Relaxed crystal structures

NbSi2 (P6422), relaxed in PBE:
{"group": "P6_422", "cell": {"a": 4.812, "c": 6.615}, "sites": [["Nb", "3c", 0.5, 0, 0], ["Si", "6i", 0.1592, 0.3184, 0]]}

NbOsSi (P-62m), relaxed in PBE:
{"group": "P-62m", "cell": {"a": 6.412, "c": 3.806}, "sites": [["Nb", "3g", 0.5797, 0, 0.5], ["Os", "3f", 0.2474, 0, 0], ["Si", "2c", "1/3", "2/3", 0], ["Si", "1b", 0, 0, 0.5]]}

TaNbSi (P4/mbm), relaxed in PBE:
{"group": "P4/mbm", "cell": {"a": 6.195, "c": 5.107}, "sites": [["Nb", "4g", 0.163, 0.663, 0], ["Ta", "4h", 0.3361, 0.8361, 0.5], ["Si", "4e", 0, 0, 0.2493]]}

Nb3Os5Si4 (Pm), relaxed in PBE:
{"group": "Pm", "cell": {"a": 6.256, "b": 3.919, "c": 7.231, "beta": 90.63}, "sites": [["Os", "1a", 0.022, 0, 0.677], ["Nb", "1b", 0.4653, 0.5, 0.1793], ["Nb", "1b", 0.9684, 0.5, 0.33], ["Nb", "1a", 0.5091, 0, 0.8139], ["Os", "1a", 0.1464, 0, 0.0577], ["Os", "1b", 0.3458, 0.5, 0.5622], ["Os", "1b", 0.8349, 0.5, 0.9446], ["Os", "1a", 0.6471, 0, 0.44], ["Si", "1a", 0.7633, 0, 0.1256], ["Si", "1b", 0.7332, 0.5, 0.6277], ["Si", "1b", 0.2046, 0.5, 0.865], ["Si", "1a", 0.2596, 0, 0.3861]]}
